Relaxed structures: Cmcm InBr(010) on R-3m Bi2Te3(0001)

5 cells of InBr(010) on 6 of Bi2Te3(0001), with [100] along [1-210]; the film is strained by +0.6% and −2.4% in the plane and +1.1% along its normal. The learned potential PET-MAD placed the film on the substrate, for up to three pairs of terminations. DFT then relaxed up to 6 Å on each side of the interface, with the rest of the substrate held and the rest of the film rigid, and the same atoms of each slab alone.

The interface (36 Bi, 40 Br, 40 In and 54 Te atoms), relaxed in r2SCAN+rVV10:
170
Lattice="4.3932 0 0 0 22.8276 0 0 0 67.2" pbc="T T F"
Te 0.007 0.005 6.632
Te 2.204 3.81 6.632
Te 0.007 7.614 6.632
Te 2.204 11.419 6.632
Te 0.007 15.223 6.632
Te 2.204 19.028 6.632
Bi 2.203 1.273 8.339
Bi 0.007 5.078 8.339
Bi 2.203 8.882 8.339
Bi 0.007 12.687 8.339
Bi 2.203 16.492 8.339
Bi 0.007 20.296 8.339
Te 0.003 2.54 10.404
Te 2.2 6.345 10.404
Te 0.003 10.149 10.404
Te 2.2 13.954 10.404
Te 0.003 17.759 10.404
Te 2.2 21.563 10.404
Bi 0 0 12.44
Bi 2.197 3.805 12.44
Bi 0 7.609 12.44
Bi 2.197 11.414 12.44
Bi 0 15.218 12.44
Bi 2.197 19.023 12.44
Te 2.197 1.268 14.159
Te 0 5.073 14.159
Te 2.197 8.877 14.159
Te 0 12.682 14.159
Te 2.197 16.487 14.159
Te 0 20.291 14.159
Te 0 2.536 17.172
Te 2.197 6.341 17.172
Te 0 10.146 17.172
Te 2.197 13.95 17.172
Te 0 17.755 17.172
Te 2.197 21.559 17.172
Bi 0 0 18.89
Bi 2.197 3.805 18.89
Bi 0 7.609 18.89
Bi 2.197 11.414 18.89
Bi 0 15.218 18.89
Bi 2.197 19.023 18.89
Te 2.197 1.268 20.929
Te 0 5.073 20.929
Te 2.197 8.877 20.929
Te 0 12.682 20.929
Te 2.197 16.487 20.929
Te 0 20.291 20.929
Bi 0 2.536 22.967
Bi 2.197 6.341 22.967
Bi 0 10.146 22.967
Bi 2.197 13.95 22.967
Bi 0 17.755 22.967
Bi 2.197 21.559 22.967
Te 0 0 24.686
Te 2.197 3.805 24.686
Te 0 7.609 24.686
Te 2.197 11.414 24.686
Te 0 15.218 24.686
Te 2.197 19.023 24.686
Te 2.197 1.268 27.699
Te 0 5.073 27.699
Te 2.197 8.877 27.699
Te 0 12.682 27.699
Te 2.197 16.487 27.699
Te 0 20.291 27.699
Bi 0 2.536 29.418
Bi 2.197 6.341 29.418
Bi 0 10.146 29.418
Bi 2.197 13.95 29.418
Bi 0 17.755 29.418
Bi 2.197 21.559 29.418
Te 4.392 0.006 31.423
Te 2.196 3.811 31.462
Te 4.392 7.609 31.476
Te 2.196 11.414 31.479
Te 4.392 15.223 31.492
Te 2.196 19.016 31.456
Bi 2.195 1.251 33.457
Bi 4.391 5.075 33.512
Bi 2.195 8.864 33.532
Bi 4.392 12.681 33.531
Bi 2.195 16.498 33.526
Bi 4.391 20.308 33.485
Te 4.392 2.5 35.18
Te 2.195 6.332 35.248
Te 4.392 17.817 35.224
Te 2.195 21.561 35.213
Te 4.392 10.136 35.251
Te 2.195 13.954 35.255
In 4.391 7.596 38.254
In 4.389 12.161 38.324
In 4.391 21.226 38.271
In 4.389 16.582 38.465
In 4.39 3.057 38.571
Br 2.192 0.716 38.928
Br 2.192 9.863 38.894
Br 2.192 18.911 38.898
Br 2.192 5.356 39.041
Br 2.192 14.363 39.128
Br 4.389 7.596 41.282
Br 4.389 12.103 41.344
Br 4.389 21.241 41.278
Br 4.389 16.682 41.44
Br 4.389 3.005 41.526
In 2.193 9.843 41.941
In 2.194 18.983 41.936
In 2.193 0.667 41.951
In 2.193 5.352 42.01
In 2.193 14.372 42.062
In 2.191 2.994 44.521
In 2.191 7.56 44.521
In 2.191 12.125 44.521
In 2.191 16.691 44.521
In 2.191 21.256 44.521
Br 4.388 0.712 45.148
Br 4.388 5.277 45.148
Br 4.388 9.843 45.148
Br 4.388 14.408 45.148
Br 4.388 18.974 45.148
Br 2.19 2.994 47.526
Br 2.19 7.56 47.526
Br 2.19 12.125 47.526
Br 2.19 16.691 47.526
Br 2.19 21.256 47.526
In 4.387 0.711 48.151
In 4.387 5.277 48.151
In 4.387 9.842 48.151
In 4.387 14.408 48.151
In 4.387 18.973 48.151
In 4.388 2.994 50.695
In 4.388 7.56 50.695
In 4.388 12.125 50.695
In 4.388 16.691 50.695
In 4.388 21.256 50.695
Br 2.191 0.712 51.322
Br 2.191 5.277 51.322
Br 2.191 9.843 51.322
Br 2.191 14.408 51.322
Br 2.191 18.974 51.322
Br 4.387 2.994 53.7
Br 4.387 7.56 53.7
Br 4.387 12.125 53.7
Br 4.387 16.691 53.7
Br 4.387 21.256 53.7
In 2.19 0.711 54.326
In 2.19 5.277 54.326
In 2.19 9.842 54.326
In 2.19 14.408 54.326
In 2.19 18.973 54.326
In 2.182 2.997 56.901
In 2.182 7.562 56.901
In 2.182 12.128 56.901
In 2.182 16.694 56.901
In 2.182 21.259 56.901
Br 4.382 0.721 57.528
Br 4.382 5.287 57.528
Br 4.382 9.852 57.528
Br 4.382 14.418 57.528
Br 4.382 18.983 57.528
Br 2.184 3.001 59.898
Br 2.184 7.566 59.898
Br 2.184 12.132 59.898
Br 2.184 16.698 59.898
Br 2.184 21.263 59.898
In 4.381 0.712 60.536
In 4.381 5.278 60.536
In 4.381 9.843 60.536
In 4.381 14.409 60.536
In 4.381 18.974 60.536

The strained slab of Cmcm InBr(010) alone (40 Br and 40 In atoms), relaxed in r2SCAN+rVV10:
80
Lattice="4.3932 0 0 0 22.8276 0 0 0 35.84" pbc="T T F"
In 4.383 2.982 6.82
In 4.382 7.549 6.817
In 4.381 12.114 6.82
In 4.384 16.68 6.813
In 4.386 21.247 6.81
Br 2.187 0.71 7.45
Br 2.186 5.281 7.45
Br 2.185 14.413 7.445
Br 2.187 18.975 7.449
Br 2.185 9.843 7.45
Br 4.381 2.994 9.829
Br 4.382 7.561 9.822
Br 4.381 12.124 9.827
Br 4.381 16.693 9.819
Br 4.382 21.255 9.818
In 2.198 0.716 10.444
In 2.194 5.282 10.444
In 2.192 9.846 10.446
In 2.193 14.412 10.443
In 2.198 18.977 10.446
In 2.182 2.993 13.015
In 2.182 7.558 13.015
In 2.182 12.124 13.015
In 2.182 16.689 13.015
In 2.182 21.255 13.015
Br 4.379 0.71 13.642
Br 4.379 5.276 13.642
Br 4.379 9.841 13.642
Br 4.379 14.407 13.642
Br 4.379 18.972 13.642
Br 2.181 2.993 16.019
Br 2.181 7.558 16.019
Br 2.181 12.124 16.019
Br 2.181 16.689 16.019
Br 2.181 21.255 16.019
In 4.378 0.71 16.645
In 4.378 5.275 16.645
In 4.378 9.841 16.645
In 4.378 14.406 16.645
In 4.378 18.972 16.645
In 4.379 2.993 19.189
In 4.379 7.558 19.189
In 4.379 12.124 19.189
In 4.379 16.689 19.189
In 4.379 21.255 19.189
Br 2.183 0.71 19.816
Br 2.183 5.276 19.816
Br 2.183 9.841 19.816
Br 2.183 14.407 19.816
Br 2.183 18.972 19.816
Br 4.378 2.993 22.193
Br 4.378 7.558 22.193
Br 4.378 12.124 22.193
Br 4.378 16.689 22.193
Br 4.378 21.255 22.193
In 2.181 0.71 22.819
In 2.181 5.275 22.819
In 2.181 9.841 22.819
In 2.181 14.406 22.819
In 2.181 18.972 22.819
In 2.173 2.996 25.394
In 2.173 7.561 25.394
In 2.173 12.127 25.394
In 2.173 16.692 25.394
In 2.173 21.258 25.394
Br 4.373 0.72 26.021
Br 4.373 5.285 26.021
Br 4.373 9.851 26.021
Br 4.373 14.416 26.021
Br 4.373 18.982 26.021
Br 2.175 2.999 28.391
Br 2.175 7.565 28.391
Br 2.175 12.13 28.391
Br 2.175 16.696 28.391
Br 2.175 21.262 28.391
In 4.372 0.711 29.03
In 4.372 5.276 29.03
In 4.372 9.842 29.03
In 4.372 14.407 29.03
In 4.372 18.973 29.03
